Relaxed structures: Fm-3m LuS(100) on Pbca PdSe2(001)

5 cells of LuS(100) on 2 of PdSe2(001), with [031] along [110]; the film is strained by −1.1% and −3.2% in the plane and +0.4% along its normal. The learned potential PET-MAD placed the film on the substrate, for up to three pairs of terminations. DFT then relaxed up to 6 Å on each side of the interface, with the rest of the substrate held and the rest of the film rigid, and the same atoms of each slab alone.

The interface (25 Lu, 24 Pd, 25 S and 48 Se atoms), relaxed in r2SCAN+rVV10:
122
Lattice="5.7768 5.9009 0 -5.7768 5.9009 0 0 0 48" pbc="T T F"
Se -0.633 5.23 6.772
Se -2.249 8.18 6.771
Se 3.528 8.18 6.771
Se -0.633 11.131 6.772
Pd -0.022 2.988 7.561
Pd -2.861 5.936 7.556
Pd 2.916 5.936 7.556
Pd -0.022 8.889 7.561
Se 0.643 0.716 8.215
Se -3.524 3.667 8.216
Se 2.252 3.667 8.216
Se 0.643 6.617 8.215
Se -0.642 3.641 10.583
Se -2.246 6.592 10.582
Se 3.531 6.592 10.582
Se -0.642 9.542 10.583
Pd 0 0 11.287
Pd -2.888 2.95 11.287
Pd 2.888 2.95 11.287
Pd 0 5.901 11.287
Se 0.646 2.25 12.009
Se -3.534 5.2 12.009
Se 2.242 5.2 12.009
Se 0.646 8.151 12.009
Se -0.646 5.2 14.438
Se -2.242 8.151 14.438
Se 3.534 8.151 14.438
Se -0.646 11.101 14.438
Pd 0 2.95 15.16
Pd -2.888 5.901 15.16
Pd 2.888 5.901 15.16
Pd 0 8.851 15.16
Se 0.646 0.701 15.881
Se -3.534 3.651 15.881
Se 2.242 3.651 15.881
Se 0.646 6.601 15.881
Se -0.646 3.651 18.31
Se -2.242 6.601 18.31
Se 3.534 6.601 18.31
Se -0.646 9.552 18.31
Pd 0 0 19.032
Pd -2.888 2.95 19.032
Pd 2.888 2.95 19.032
Pd 0 5.901 19.032
Se 0.646 2.25 19.754
Se -3.534 5.2 19.754
Se 2.242 5.2 19.754
Se 0.646 8.151 19.754
Se -0.646 5.2 22.183
Se -2.242 8.151 22.183
Se 3.534 8.151 22.183
Se -0.646 11.101 22.183
Pd 0 2.95 22.904
Pd -2.888 5.901 22.904
Pd 2.888 5.901 22.904
Pd 0 8.851 22.904
Se 0.655 0.701 23.637
Se -3.544 3.65 23.614
Se 2.225 3.643 23.627
Se 0.657 6.598 23.609
Se -0.851 4.003 25.746
Se -0.72 9.611 25.653
Se 3.565 6.686 25.868
Se -1.957 6.687 25.991
Pd -0.018 0.038 26.501
Pd -2.815 2.923 26.719
Pd -2.776 8.861 26.738
Pd 0.043 5.879 27.048
Se 2.354 5.17 27.439
Se -3.829 4.9 27.645
Se 0.825 2.067 27.667
Se 0.973 7.982 27.863
Lu -0.851 10.162 28.484
Lu -2.656 6.997 28.965
Lu 1.041 5.976 29.893
Lu 2.063 9.394 30.04
Lu -0.09 2.361 30.222
S -1.357 4.777 30.28
S 2.235 3.563 30.369
S 3.348 7.103 30.397
S -4.889 5.845 30.454
S -0.446 8.248 30.47
S 0.942 5.941 32.941
S -0.207 2.406 32.993
Lu 2.105 3.58 32.991
Lu -1.371 4.757 32.995
Lu -4.853 5.935 33.041
Lu 3.268 7.116 33.021
Lu -0.247 8.294 33.042
S 2.087 9.467 32.963
S 4.402 4.758 33.073
S -2.546 7.104 33.064
Lu -0.225 2.398 35.736
S 2.086 3.578 35.736
S -1.38 4.758 35.736
Lu 4.397 4.758 35.736
S -4.846 5.938 35.736
Lu 0.931 5.938 35.736
Lu -2.535 7.118 35.736
S 3.241 7.118 35.736
S -0.225 8.299 35.736
Lu 2.086 9.479 35.736
S -0.225 2.397 38.373
Lu 2.086 3.577 38.449
Lu -1.381 4.757 38.449
S 4.396 4.758 38.373
Lu -4.847 5.937 38.449
S 0.93 5.938 38.373
S -2.536 7.118 38.373
Lu 3.241 7.117 38.449
Lu -0.225 8.297 38.449
S 2.085 9.478 38.373
Lu -0.223 2.394 40.941
Lu 4.399 4.755 40.941
Lu 0.933 5.935 40.941
Lu -2.533 7.115 40.941
Lu 2.088 9.475 40.941
S 2.088 3.575 41.303
S -1.378 4.755 41.303
S -4.844 5.936 41.303
S 3.244 7.116 41.303
S -0.222 8.296 41.303

The strained slab of Fm-3m LuS(100) alone (25 Lu and 25 S atoms), relaxed in r2SCAN+rVV10:
50
Lattice="5.7768 5.9009 0 -5.7768 5.9009 0 0 0 25.6" pbc="T T F"
S 2 3.696 7.218
S -1.466 4.877 7.218
S -4.932 6.057 7.218
S 3.155 7.237 7.218
S -0.311 8.417 7.218
Lu -0.311 2.516 7.64
Lu 4.311 4.877 7.64
Lu 0.845 6.057 7.64
Lu -2.621 7.237 7.64
Lu 2 9.597 7.64
Lu 2 3.697 10.021
Lu -1.466 4.877 10.021
Lu -4.932 6.058 10.021
Lu 3.155 7.238 10.021
Lu -0.311 8.418 10.021
S -0.311 2.517 10.188
S 4.311 4.877 10.188
S 0.844 6.058 10.188
S -2.622 7.238 10.188
S 2 9.598 10.188
Lu -0.311 2.518 12.802
S 2 3.698 12.802
S -1.466 4.878 12.802
Lu 4.31 4.878 12.802
S -4.932 6.058 12.802
Lu 0.844 6.058 12.802
Lu -2.622 7.238 12.802
S 3.155 7.238 12.802
S -0.311 8.418 12.802
Lu 2 9.599 12.802
S -0.312 2.517 15.44
S 4.31 4.878 15.44
S 0.844 6.058 15.44
S -2.622 7.238 15.44
S 1.999 9.598 15.44
Lu 1.999 3.697 15.516
Lu -1.467 4.877 15.516
Lu -4.933 6.057 15.516
Lu 3.155 7.237 15.516
Lu -0.312 8.418 15.516
Lu -0.309 2.514 18.008
Lu 4.312 4.875 18.008
Lu 0.846 6.055 18.008
Lu -2.62 7.235 18.008
Lu 2.002 9.595 18.008
S 2.002 3.695 18.37
S -1.464 4.875 18.37
S -4.93 6.056 18.37
S 3.157 7.236 18.37
S -0.309 8.416 18.37
